Relaxed structures from a DFT study of Bi on Cu's site at the 1/2⟨110⟩ edge dislocation in Cu (Fm-3m)

They can include metastable forms and reference structures, such as a clean host or a free molecule. Learned potentials proposed many of the starting structures, and made any amorphous part.

The defect in the dipole's cell (BiCu743), relaxed in PBEsol with the first 500 atoms held:
744
Lattice="39.2928 0 0 0.0652 24.6673 2.1821 0 0 8.7284" pbc="T T T"
Cu 5.089 1.185 0.643
Cu 7.713 1.241 0.63
Cu 12.999 1.242 0.629
Cu 15.63 1.194 0.639
Cu 10.354 1.254 0.627
Cu 18.799 7.198 0.646
Cu 26.096 0.787 0.714
Cu 28.706 0.751 0.716
Cu 31.32 0.75 0.717
Cu 33.928 0.782 0.716
Cu 23.487 0.863 0.704
Cu 36.534 0.855 0.705
Cu 20.872 0.974 0.684
Cu 39.145 0.963 0.687
Cu 2.47 1.083 0.664
Cu 18.251 1.096 0.66
Cu 4.413 7.314 0.707
Cu 16.393 7.328 0.745
Cu 6.801 7.376 0.841
Cu 14.007 7.36 0.882
Cu 9.194 7.347 0.952
Cu 11.606 7.337 0.968
Cu 11.69 3.262 1.247
Cu 1.09 3.043 1.344
Cu 19.637 3.057 1.338
Cu 3.714 3.163 1.313
Cu 6.355 3.248 1.277
Cu 14.358 3.248 1.267
Cu 17.007 3.177 1.303
Cu 9.016 3.266 1.251
Cu 35.009 8.998 1.342
Cu 27.433 2.8 1.384
Cu 30.016 2.782 1.385
Cu 32.599 2.797 1.386
Cu 35.184 2.846 1.381
Cu 22.25 2.94 1.364
Cu 24.846 2.852 1.379
Cu 37.776 2.931 1.367
Cu 37.483 9.075 1.36
Cu 0.648 9.191 1.385
Cu 3.089 9.328 1.43
Cu 37.361 15.303 1.44
Cu 5.526 9.432 1.498
Cu 15.269 9.433 1.52
Cu 0.508 15.44 1.487
Cu 2.964 15.559 1.514
Cu 5.437 15.64 1.531
Cu 7.921 15.679 1.546
Cu 12.893 15.679 1.548
Cu 10.399 9.442 1.607
Cu 12.832 9.444 1.587
Cu 7.966 9.455 1.571
Cu 10.407 15.689 1.554
Cu 10.356 5.27 1.825
Cu 13.034 5.269 1.841
Cu 4.961 5.233 1.935
Cu 15.742 5.24 1.909
Cu 7.671 5.276 1.856
Cu 21.044 5.02 2.031
Cu 38.989 5.01 2.039
Cu 2.3 5.124 2.001
Cu 18.425 5.138 1.986
Cu 28.745 4.833 2.072
Cu 31.298 4.831 2.073
Cu 23.625 4.925 2.056
Cu 26.189 4.862 2.068
Cu 33.853 4.858 2.071
Cu 36.414 4.918 2.061
Cu 36.209 11.102 2.103
Cu 38.665 11.208 2.132
Cu 1.818 11.341 2.164
Cu 4.266 11.46 2.203
Cu 6.72 11.522 2.248
Cu 36.041 17.319 2.158
Cu 38.456 17.451 2.243
Cu 32.718 23.4 2.246
Cu 35.344 23.451 2.234
Cu 37.963 23.549 2.213
Cu 1.288 23.669 2.191
Cu 19.561 23.681 2.189
Cu 3.9 23.779 2.171
Cu 16.947 23.789 2.17
Cu 6.506 23.856 2.16
Cu 9.114 23.892 2.158
Cu 11.727 23.894 2.159
Cu 14.338 23.862 2.16
Cu 9.175 11.532 2.286
Cu 11.625 11.528 2.291
Cu 14.078 11.518 2.26
Cu 1.626 17.575 2.27
Cu 4.123 17.67 2.273
Cu 6.636 17.729 2.274
Cu 14.188 17.732 2.275
Cu 9.154 17.755 2.276
Cu 11.671 17.755 2.277
Cu 3.779 1.138 2.835
Cu 6.399 1.22 2.817
Cu 14.316 1.224 2.814
Cu 16.941 1.15 2.831
Cu 9.031 1.251 2.81
Cu 11.678 1.251 2.809
Cu 32.547 6.896 2.782
Cu 35.064 6.934 2.784
Cu 37.572 7.008 2.784
Cu 0.765 7.115 2.794
Cu 3.209 7.248 2.841
Cu 30.013 0.746 2.898
Cu 24.791 0.82 2.893
Cu 27.4 0.765 2.898
Cu 32.625 0.761 2.899
Cu 35.231 0.814 2.894
Cu 22.18 0.915 2.877
Cu 37.838 0.906 2.879
Cu 1.16 1.023 2.858
Cu 19.562 1.036 2.854
Cu 17.591 7.269 2.869
Cu 37.408 13.226 2.871
Cu 0.561 13.357 2.907
Cu 3.01 13.484 2.937
Cu 5.608 7.36 2.953
Cu 15.2 7.36 2.996
Cu 5.47 13.57 2.965
Cu 7.936 13.607 2.993
Cu 10.403 13.612 3.007
Cu 12.869 13.604 2.997
Cu 0.148 19.567 3.039
Cu 2.738 19.674 3.008
Cu 5.306 19.753 2.991
Cu 7.864 19.8 2.985
Cu 10.417 19.815 2.985
Cu 12.971 19.803 2.987
Cu 15.529 19.76 2.993
Cu 12.81 7.347 3.118
Cu 7.995 7.365 3.088
Cu 36.807 19.45 3.092
Cu 10.399 7.336 3.155
Cu 7.683 3.263 3.444
Cu 10.353 3.264 3.428
Cu 13.026 3.259 3.437
Cu 20.946 2.996 3.534
Cu 39.077 2.984 3.539
Cu 2.4 3.104 3.512
Cu 18.324 3.12 3.504
Cu 5.032 3.214 3.477
Cu 15.685 3.222 3.467
Cu 33.767 8.975 3.517
Cu 36.248 9.031 3.533
Cu 26.14 2.821 3.565
Cu 28.725 2.787 3.567
Cu 31.308 2.786 3.568
Cu 33.891 2.817 3.567
Cu 23.549 2.892 3.555
Cu 36.479 2.884 3.558
Cu 38.715 9.129 3.553
Cu 1.87 9.259 3.587
Cu 4.307 9.389 3.643
Cu 36.143 15.245 3.589
Cu 38.58 15.371 3.648
Cu 14.05 9.445 3.74
Cu 16.489 9.4 3.664
Cu 6.747 9.452 3.719
Cu 1.733 15.503 3.684
Cu 4.199 15.605 3.705
Cu 6.678 15.664 3.721
Cu 9.164 15.687 3.733
Cu 11.65 15.686 3.735
Cu 14.135 15.665 3.723
Cu 38.032 21.527 3.731
Cu 1.356 21.648 3.703
Cu 3.956 21.751 3.683
Cu 6.545 21.821 3.673
Cu 14.296 21.827 3.674
Cu 16.885 21.76 3.683
Cu 9.128 21.856 3.671
Cu 11.711 21.858 3.672
Cu 9.183 9.448 3.778
Cu 11.615 9.441 3.786
Cu 35.399 21.422 3.766
Cu 9.018 5.274 4.016
Cu 11.693 5.269 4.009
Cu 17.093 5.196 4.133
Cu 6.315 5.265 4.074
Cu 14.385 5.262 4.051
Cu 24.909 4.889 4.246
Cu 35.132 4.884 4.25
Cu 22.338 4.968 4.228
Cu 37.699 4.961 4.234
Cu 0.993 5.065 4.204
Cu 19.741 5.077 4.194
Cu 3.622 5.183 4.154
Cu 27.468 4.844 4.253
Cu 30.021 4.828 4.255
Cu 32.575 4.841 4.255
Cu 34.978 11.068 4.271
Cu 37.438 11.149 4.3
Cu 0.595 11.273 4.329
Cu 5.203 23.822 4.347
Cu 15.642 23.831 4.346
Cu 7.809 23.879 4.34
Cu 10.42 23.897 4.341
Cu 13.033 23.882 4.341
Cu 3.041 11.406 4.365
Cu 5.492 11.499 4.407
Cu 15.305 11.501 4.418
Cu 37.243 17.382 4.391
Cu 0.389 17.517 4.444
Cu 31.399 23.391 4.43
Cu 34.033 23.419 4.424
Cu 36.653 23.495 4.406
Cu 39.272 23.609 4.384
Cu 2.595 23.727 4.363
Cu 18.253 23.739 4.361
Cu 7.948 11.531 4.452
Cu 10.4 11.53 4.475
Cu 12.851 11.526 4.461
Cu 2.872 17.626 4.455
Cu 5.379 17.704 4.455
Cu 7.895 17.745 4.457
Cu 12.93 17.747 4.459
Cu 10.413 17.758 4.459
Cu 20.872 0.974 5.048
Cu 2.47 1.083 5.029
Cu 18.251 1.096 5.024
Cu 5.089 1.185 5.007
Cu 7.713 1.241 4.994
Cu 12.999 1.242 4.993
Cu 15.63 1.194 5.003
Cu 10.354 1.254 4.991
Cu 31.288 6.888 4.963
Cu 33.806 6.911 4.966
Cu 36.32 6.966 4.966
Cu 38.819 7.058 4.969
Cu 1.993 7.179 4.992
Cu 18.799 7.198 5.011
Cu 36.183 13.174 5.033
Cu 26.096 0.787 5.079
Cu 28.706 0.751 5.08
Cu 31.32 0.75 5.081
Cu 33.928 0.782 5.08
Cu 23.487 0.863 5.068
Cu 36.534 0.855 5.07
Cu 39.145 0.963 5.051
Cu 4.413 7.314 5.071
Cu 16.393 7.328 5.109
Cu 38.631 13.289 5.072
Cu 1.784 13.423 5.105
Cu 4.239 13.533 5.133
Cu 6.801 7.376 5.206
Cu 14.007 7.36 5.246
Cu 6.703 13.594 5.162
Cu 9.17 13.612 5.185
Cu 11.636 13.61 5.187
Cu 14.101 13.593 5.167
Cu 38.132 19.508 5.243
Cu 1.447 19.623 5.204
Cu 4.023 19.717 5.18
Cu 6.586 19.781 5.169
Cu 9.141 19.811 5.166
Cu 11.694 19.812 5.167
Cu 14.249 19.785 5.171
Cu 9.194 7.347 5.316
Cu 11.606 7.337 5.332
Cu 35.464 19.403 5.313
Cu 6.355 3.248 5.641
Cu 14.358 3.248 5.632
Cu 9.016 3.266 5.615
Cu 11.69 3.262 5.612
Cu 27.433 2.8 5.749
Cu 35.184 2.846 5.746
Cu 22.25 2.94 5.728
Cu 24.846 2.852 5.743
Cu 37.776 2.931 5.731
Cu 1.09 3.043 5.708
Cu 19.637 3.057 5.702
Cu 3.714 3.163 5.677
Cu 17.007 3.177 5.668
Cu 35.009 8.998 5.707
Cu 37.483 9.075 5.724
Cu 30.016 2.782 5.75
Cu 32.599 2.797 5.75
Cu 0.648 9.191 5.75
Cu 3.089 9.328 5.794
Cu 37.361 15.303 5.804
Cu 5.526 9.432 5.862
Cu 15.269 9.433 5.884
Cu 7.966 9.455 5.936
Cu 0.508 15.44 5.851
Cu 2.964 15.559 5.878
Cu 5.437 15.64 5.896
Cu 7.921 15.679 5.91
Cu 10.407 15.689 5.918
Cu 12.893 15.679 5.912
Cu 36.717 21.469 5.93
Cu 39.343 21.589 5.898
Cu 2.658 21.703 5.874
Cu 5.251 21.791 5.859
Cu 7.837 21.843 5.854
Cu 13.003 21.847 5.855
Cu 15.589 21.798 5.86
Cu 10.42 21.861 5.854
Cu 10.399 9.442 5.971
Cu 12.832 9.444 5.951
Cu 34.075 21.391 5.966
Cu 7.671 5.276 6.22
Cu 10.356 5.27 6.189
Cu 13.034 5.268 6.205
Cu 18.425 5.138 6.35
Cu 4.961 5.233 6.299
Cu 15.742 5.24 6.273
Cu 28.745 4.833 6.436
Cu 31.298 4.831 6.437
Cu 23.625 4.925 6.421
Cu 26.189 4.862 6.432
Cu 33.853 4.858 6.435
Cu 36.414 4.918 6.425
Cu 21.044 5.02 6.395
Cu 38.989 5.01 6.403
Cu 2.3 5.124 6.365
Cu 36.209 11.102 6.468
Cu 38.665 11.208 6.496
Cu 1.818 11.341 6.528
Cu 36.041 17.319 6.522
Cu 3.9 23.779 6.536
Cu 16.947 23.789 6.534
Cu 6.506 23.856 6.524
Cu 9.114 23.892 6.523
Cu 11.727 23.894 6.523
Cu 14.338 23.862 6.525
Cu 4.266 11.46 6.567
Cu 6.72 11.522 6.612
Cu 9.175 11.532 6.65
Cu 14.078 11.518 6.624
Cu 38.456 17.451 6.607
Cu 1.626 17.575 6.634
Cu 4.123 17.67 6.637
Cu 6.636 17.729 6.638
Cu 14.188 17.732 6.639
Cu 9.154 17.755 6.641
Cu 11.671 17.755 6.642
Cu 32.718 23.4 6.61
Cu 35.344 23.451 6.598
Cu 37.963 23.549 6.577
Cu 1.288 23.669 6.555
Cu 19.561 23.681 6.553
Cu 11.625 11.528 6.655
Cu 32.547 6.896 7.146
Cu 35.064 6.934 7.148
Cu 37.572 7.008 7.148
Cu 22.18 0.915 7.241
Cu 37.838 0.906 7.243
Cu 1.16 1.023 7.222
Cu 19.562 1.036 7.218
Cu 3.779 1.138 7.199
Cu 6.399 1.22 7.181
Cu 14.316 1.224 7.178
Cu 16.941 1.15 7.195
Cu 9.031 1.251 7.173
Cu 11.678 1.251 7.173
Cu 0.765 7.115 7.157
Cu 3.209 7.248 7.204
Cu 17.591 7.269 7.233
Cu 37.408 13.226 7.235
Cu 30.013 0.746 7.262
Cu 24.791 0.82 7.256
Cu 27.4 0.765 7.262
Cu 32.625 0.761 7.263
Cu 35.231 0.814 7.258
Cu 5.608 7.36 7.316
Cu 0.561 13.357 7.271
Cu 3.01 13.484 7.302
Cu 5.47 13.57 7.33
Cu 7.864 19.8 7.349
Cu 10.417 19.815 7.349
Cu 15.2 7.36 7.36
Cu 7.936 13.607 7.357
Cu 10.403 13.612 7.371
Cu 12.869 13.604 7.362
Cu 0.148 19.567 7.403
Cu 2.738 19.674 7.372
Cu 5.306 19.753 7.355
Cu 12.971 19.803 7.351
Cu 15.529 19.76 7.357
Cu 10.399 7.336 7.519
Cu 12.809 7.347 7.482
Cu 7.995 7.365 7.452
Cu 36.807 19.45 7.456
Cu 5.032 3.214 7.841
Cu 15.685 3.222 7.83
Cu 7.683 3.263 7.808
Cu 10.353 3.264 7.792
Cu 13.026 3.259 7.801
Cu 26.14 2.821 7.929
Cu 28.725 2.787 7.931
Cu 31.308 2.786 7.932
Cu 33.891 2.817 7.931
Cu 23.549 2.892 7.919
Cu 36.479 2.884 7.921
Cu 20.946 2.996 7.898
Cu 39.077 2.984 7.902
Cu 2.4 3.104 7.875
Cu 18.324 3.12 7.868
Cu 33.767 8.975 7.881
Cu 36.248 9.031 7.896
Cu 38.715 9.129 7.917
Cu 1.87 9.259 7.951
Cu 4.307 9.389 8.007
Cu 16.489 9.4 8.028
Cu 36.143 15.245 7.954
Cu 38.58 15.371 8.013
Cu 1.733 15.503 8.049
Cu 3.956 21.751 8.048
Cu 6.545 21.821 8.037
Cu 14.296 21.827 8.038
Cu 16.885 21.76 8.048
Cu 9.128 21.856 8.036
Cu 11.711 21.858 8.036
Cu 9.183 9.448 8.142
Cu 14.05 9.445 8.104
Cu 6.747 9.452 8.083
Cu 4.199 15.605 8.07
Cu 6.678 15.664 8.086
Cu 9.164 15.687 8.098
Cu 11.65 15.686 8.099
Cu 14.135 15.665 8.088
Cu 35.399 21.422 8.13
Cu 38.032 21.527 8.095
Cu 1.356 21.648 8.067
Cu 11.615 9.441 8.15
Cu 6.315 5.265 8.438
Cu 9.018 5.274 8.38
Cu 11.693 5.269 8.373
Cu 14.385 5.262 8.414
Cu 3.622 5.183 8.518
Cu 17.093 5.196 8.497
Cu 27.468 4.844 8.616
Cu 30.021 4.828 8.618
Cu 32.575 4.841 8.619
Cu 24.909 4.889 8.609
Cu 35.132 4.884 8.613
Cu 22.338 4.968 8.592
Cu 37.699 4.961 8.597
Cu 0.993 5.065 8.568
Cu 19.741 5.077 8.558
Cu 34.978 11.068 8.635
Cu 37.438 11.149 8.663
Cu 0.595 11.273 8.693
Cu 3.041 11.406 8.729
Cu 39.272 23.609 8.749
Cu 2.595 23.727 8.727
Cu 18.253 23.739 8.725
Cu 5.203 23.822 8.711
Cu 15.642 23.831 8.711
Cu 7.809 23.879 8.705
Cu 10.42 23.897 8.706
Cu 13.033 23.882 8.706
Cu 5.492 11.499 8.771
Cu 7.948 11.531 8.816
Cu 10.4 11.53 8.839
Cu 12.851 11.526 8.825
Cu 15.305 11.501 8.782
Cu 37.243 17.382 8.756
Cu 0.389 17.517 8.809
Cu 2.872 17.626 8.82
Cu 5.379 17.704 8.82
Cu 7.895 17.745 8.822
Cu 12.93 17.747 8.823
Cu 10.413 17.758 8.824
Cu 31.399 23.391 8.795
Cu 34.033 23.419 8.789
Cu 36.653 23.495 8.771
Cu 31.288 6.888 9.327
Cu 33.806 6.911 9.329
Cu 36.32 6.966 9.33
Cu 38.819 7.058 9.332
Cu 1.993 7.179 9.356
Cu 36.183 13.174 9.398
Cu 38.631 13.289 9.437
Cu 1.784 13.423 9.47
Cu 4.239 13.533 9.498
Cu 6.703 13.594 9.527
Cu 9.17 13.612 9.549
Cu 14.101 13.593 9.532
Cu 4.023 19.717 9.545
Cu 6.586 19.781 9.534
Cu 9.141 19.811 9.531
Cu 11.694 19.812 9.532
Cu 14.249 19.785 9.536
Cu 11.636 13.61 9.552
Cu 38.132 19.508 9.608
Cu 1.447 19.623 9.568
Cu 35.464 19.403 9.677
Cu 2.658 21.703 10.239
Cu 5.251 21.791 10.224
Cu 7.837 21.843 10.218
Cu 13.003 21.847 10.22
Cu 15.589 21.798 10.224
Cu 10.42 21.861 10.219
Cu 34.075 21.391 10.331
Cu 36.717 21.469 10.295
Cu 39.343 21.589 10.263
Cu 27.556 8.945 1.333
Cu 30.04 8.953 1.321
Cu 32.525 8.962 1.328
Cu 25.07 8.969 1.353
Cu 22.595 9.058 1.37
Cu 20.145 9.202 1.395
Cu 17.707 9.344 1.447
Bi 25.167 15.231 1.356
Cu 34.932 15.207 1.37
Cu 22.589 15.318 1.445
Cu 20.222 15.446 1.477
Cu 15.361 15.644 1.531
Cu 17.808 15.568 1.507
Cu 28.86 17.321 1.898
Cu 31.27 17.306 1.917
Cu 33.66 17.271 2.023
Cu 26.462 17.449 1.971
Cu 26.349 11.007 2.089
Cu 28.813 11.029 2.054
Cu 31.279 11.032 2.051
Cu 33.746 11.046 2.074
Cu 23.877 11.057 2.12
Cu 21.426 11.209 2.134
Cu 23.978 17.483 2.125
Cu 18.979 11.353 2.165
Cu 16.531 11.466 2.209
Cu 21.585 17.462 2.223
Cu 27.446 23.421 2.246
Cu 24.805 23.473 2.233
Cu 22.178 23.565 2.215
Cu 19.156 17.59 2.269
Cu 16.683 17.681 2.275
Cu 30.088 23.398 2.252
Cu 24.998 6.926 2.789
Cu 27.514 6.891 2.784
Cu 30.03 6.886 2.78
Cu 22.493 7.007 2.791
Cu 20.019 7.128 2.805
Cu 27.607 13.107 2.791
Cu 30.057 13.117 2.76
Cu 32.507 13.113 2.78
Cu 34.958 13.138 2.827
Cu 25.137 13.03 2.905
Cu 22.674 13.22 2.878
Cu 20.229 13.364 2.897
Cu 17.783 13.491 2.93
Cu 15.329 13.57 2.967
Cu 18.098 19.69 3.017
Cu 23.341 19.531 3.144
Cu 20.696 19.586 3.059
Cu 26.055 19.449 3.208
Cu 28.75 19.386 3.216
Cu 31.42 19.373 3.221
Cu 34.113 19.376 3.172
Cu 23.832 9.015 3.548
Cu 26.311 8.961 3.528
Cu 28.795 8.957 3.508
Cu 31.282 8.956 3.504
Cu 28.864 15.208 3.459
Cu 31.287 15.2 3.459
Cu 33.713 15.191 3.514
Cu 21.371 9.137 3.562
Cu 18.925 9.275 3.599
Cu 26.444 15.185 3.615
Cu 21.461 15.382 3.644
Cu 23.882 15.259 3.667
Cu 19.037 15.515 3.679
Cu 16.594 15.613 3.702
Cu 22.097 21.558 3.747
Cu 19.487 21.663 3.707
Cu 27.431 21.411 3.799
Cu 30.088 21.385 3.811
Cu 32.751 21.381 3.799
Cu 24.756 21.467 3.777
Cu 27.642 17.309 4.105
Cu 30.059 17.315 4.078
Cu 32.464 17.285 4.143
Cu 30.046 11.032 4.229
Cu 32.513 11.035 4.241
Cu 25.23 17.316 4.205
Cu 25.113 11.03 4.311
Cu 27.578 11.035 4.253
Cu 22.654 11.149 4.311
Cu 20.201 11.282 4.327
Cu 34.849 17.279 4.276
Cu 22.812 17.412 4.342
Cu 17.754 11.415 4.367
Cu 20.389 17.531 4.438
Cu 26.126 23.439 4.421
Cu 28.764 23.404 4.431
Cu 23.49 23.513 4.409
Cu 20.866 23.626 4.387
Cu 17.928 17.642 4.457
Cu 15.436 17.712 4.459
Cu 28.833 13.116 4.95
Cu 31.282 13.112 4.945
Cu 26.255 6.908 4.969
Cu 28.772 6.888 4.963
Cu 23.743 6.965 4.973
Cu 21.252 7.066 4.975
Cu 26.377 13.109 5.021
Cu 33.732 13.118 4.984
Cu 23.904 13.168 5.06
Cu 21.448 13.289 5.065
Cu 19.006 13.43 5.093
Cu 16.557 13.538 5.13
Cu 19.39 19.641 5.218
Cu 16.81 19.731 5.186
Cu 24.713 19.43 5.337
Cu 22.011 19.526 5.277
Cu 27.429 19.395 5.381
Cu 30.087 19.379 5.405
Cu 32.761 19.368 5.386
Cu 30.075 15.206 5.629
Cu 25.071 8.985 5.726
Cu 27.554 8.96 5.697
Cu 30.041 8.952 5.684
Cu 32.527 8.96 5.691
Cu 22.598 9.075 5.734
Cu 25.171 15.217 5.717
Cu 27.657 15.205 5.665
Cu 32.498 15.19 5.66
Cu 34.929 15.207 5.734
Cu 20.142 9.2 5.757
Cu 17.705 9.342 5.809
Cu 22.678 15.307 5.778
Cu 20.257 15.445 5.841
Cu 15.364 15.644 5.895
Cu 17.821 15.568 5.871
Cu 23.432 21.479 5.937
Cu 20.794 21.601 5.91
Cu 18.183 21.716 5.878
Cu 26.093 21.42 5.957
Cu 28.757 21.397 5.988
Cu 31.42 21.38 5.99
Cu 26.43 17.315 6.313
Cu 28.845 17.318 6.262
Cu 31.26 17.301 6.281
Cu 28.82 11.029 6.414
Cu 31.285 11.028 6.412
Cu 33.748 11.045 6.437
Cu 24.02 17.327 6.429
Cu 33.655 17.269 6.386
Cu 26.351 11.038 6.459
Cu 23.878 11.094 6.487
Cu 21.417 11.204 6.494
Cu 18.973 11.348 6.527
Cu 16.528 11.465 6.573
Cu 21.617 17.451 6.581
Cu 19.171 17.587 6.633
Cu 16.689 17.68 6.64
Cu 27.44 23.415 6.607
Cu 30.084 23.396 6.614
Cu 24.807 23.463 6.594
Cu 22.183 23.557 6.579
Cu 27.515 6.891 7.145
Cu 30.033 6.881 7.143
Cu 30.067 13.11 7.12
Cu 32.511 13.109 7.142
Cu 24.998 6.926 7.152
Cu 22.492 7.007 7.152
Cu 20.016 7.122 7.167
Cu 25.142 13.13 7.204
Cu 27.62 13.106 7.151
Cu 34.961 13.138 7.19
Cu 22.663 13.21 7.231
Cu 20.219 13.355 7.259
Cu 17.779 13.489 7.293
Cu 15.327 13.57 7.33
Cu 20.704 19.574 7.425
Cu 18.1 19.687 7.382
Cu 26.109 19.445 7.524
Cu 34.113 19.375 7.535
Cu 23.379 19.45 7.483
Cu 28.768 19.393 7.578
Cu 31.422 19.372 7.584
Cu 26.45 15.222 7.77
Cu 28.872 15.206 7.812
Cu 31.29 15.196 7.818
Cu 23.894 15.256 7.827
Cu 28.804 8.943 7.866
Cu 23.83 9.011 7.906
Cu 26.315 8.955 7.889
Cu 31.286 8.952 7.868
Cu 21.361 9.12 7.921
Cu 33.714 15.189 7.876
Cu 18.921 9.271 7.962
Cu 21.471 15.363 7.993
Cu 19.04 15.508 8.035
Cu 16.594 15.611 8.064
Cu 22.121 21.527 8.1
Cu 24.762 21.45 8.129
Cu 19.49 21.657 8.072
Cu 27.432 21.421 8.161
Cu 30.091 21.389 8.175
Cu 32.752 21.38 8.163
Cu 30.055 17.313 8.442
Cu 27.637 17.326 8.462
Cu 32.463 17.282 8.506
Cu 25.219 17.435 8.502
Cu 25.113 11.021 8.643
Cu 27.602 10.994 8.605
Cu 30.057 11.024 8.591
Cu 32.517 11.032 8.606
Cu 34.848 17.279 8.638
Cu 22.63 11.104 8.661
Cu 20.191 11.274 8.691
Cu 17.751 11.414 8.732
Cu 22.816 17.375 8.705
Cu 20.873 23.616 8.747
Cu 20.398 17.517 8.795
Cu 17.933 17.637 8.819
Cu 15.439 17.712 8.821
Cu 26.121 23.439 8.785
Cu 28.765 23.407 8.795
Cu 23.492 23.508 8.768
Cu 26.257 6.901 9.332
Cu 28.774 6.883 9.326
Cu 23.742 6.958 9.334
Cu 21.249 7.06 9.339
Cu 26.423 13.002 9.33
Cu 28.855 13.101 9.309
Cu 31.293 13.108 9.31
Cu 33.736 13.118 9.348
Cu 23.863 13.05 9.38
Cu 21.435 13.278 9.427
Cu 18.997 13.426 9.458
Cu 16.553 13.537 9.494
Cu 16.814 19.729 9.55
Cu 22.041 19.511 9.634
Cu 19.401 19.633 9.581
Cu 27.439 19.435 9.734
Cu 32.763 19.368 9.749
Cu 24.738 19.483 9.702
Cu 30.093 19.382 9.771
Cu 27.739 15.206 10.006
Cu 30.106 15.205 9.994
Cu 32.509 15.191 10.026
Cu 18.188 21.713 10.239
Cu 26.099 21.442 10.337
Cu 23.43 21.501 10.302
Cu 20.804 21.594 10.266
Cu 28.766 21.405 10.357
Cu 31.424 21.382 10.355
